Relaxed structures: P63/mmc PdTe(10-10) on F-43m AlAs(110)

1 cell of PdTe(10-10) on 1 of AlAs(110), with [1-210] along [1-10]; the film is strained by −0.7% and −3.9% in the plane and +3.5% along its normal. The learned potential PET-MAD placed the film on the substrate, for up to three pairs of terminations. DFT then relaxed up to 6 Å on each side of the interface, with the rest of the substrate held and the rest of the film rigid, and the same atoms of each slab alone.

The interface (9 Al, 9 As, 8 Pd and 8 Te atoms), relaxed in r2SCAN+rVV10:
34
Lattice="4.0073 0 0 0 5.6672 0 0 0 44.8" pbc="T T F"
As 2 4.08 6.567
Al 4.004 5.238 7.246
Al 2.004 2.849 8.689
As 4.007 1.425 8.802
As 2.005 4.222 10.766
Al 0.002 5.653 10.805
As 0 1.417 12.788
Al 2.004 2.834 12.788
Al 0 0 14.792
As 2.004 4.25 14.792
As 0 1.417 16.796
Al 2.004 2.834 16.796
As 2.005 4.232 18.821
Al 0.002 5.647 18.769
As 0.002 1.418 20.737
Al 2.006 2.827 20.862
Al 0.004 5.569 22.635
As 2.007 4.209 22.909
Te 0.003 1.539 24.74
Pd 2.005 3.292 25.29
Pd 2.007 0.329 26.082
Te 0.004 4.513 27.014
Te 2.011 1.753 28.374
Pd 0.007 3.234 29.492
Pd 0.007 0.377 29.626
Te 2.011 4.66 30.839
Te 0.008 1.827 32.035
Pd 2.009 0.416 33.301
Pd 2.013 3.234 33.303
Te 0.009 4.657 34.524
Te 2.018 1.818 35.866
Pd 0.016 0.374 36.978
Pd 0.016 3.256 36.978
Te 2.021 4.649 38.255

The strained slab of P63/mmc PdTe(10-10) alone (8 Pd and 8 Te atoms), relaxed in r2SCAN+rVV10:
16
Lattice="4.0073 0 0 0 5.6672 0 0 0 26.88" pbc="T T F"
Te 0.017 1.833 6.664
Pd 2.021 0.426 7.924
Pd 2.021 3.241 7.923
Te 0.016 4.669 9.027
Te 2.016 1.839 10.379
Pd 0.011 0.419 11.572
Pd 0.011 3.261 11.574
Te 2.015 4.676 12.842
Te 0.011 1.842 14.038
Pd 2.013 0.431 15.303
Pd 2.016 3.25 15.305
Te 0.012 4.673 16.527
Te 2.022 1.833 17.869
Pd 0.02 0.389 18.981
Pd 0.02 3.272 18.98
Te 2.024 4.665 20.258
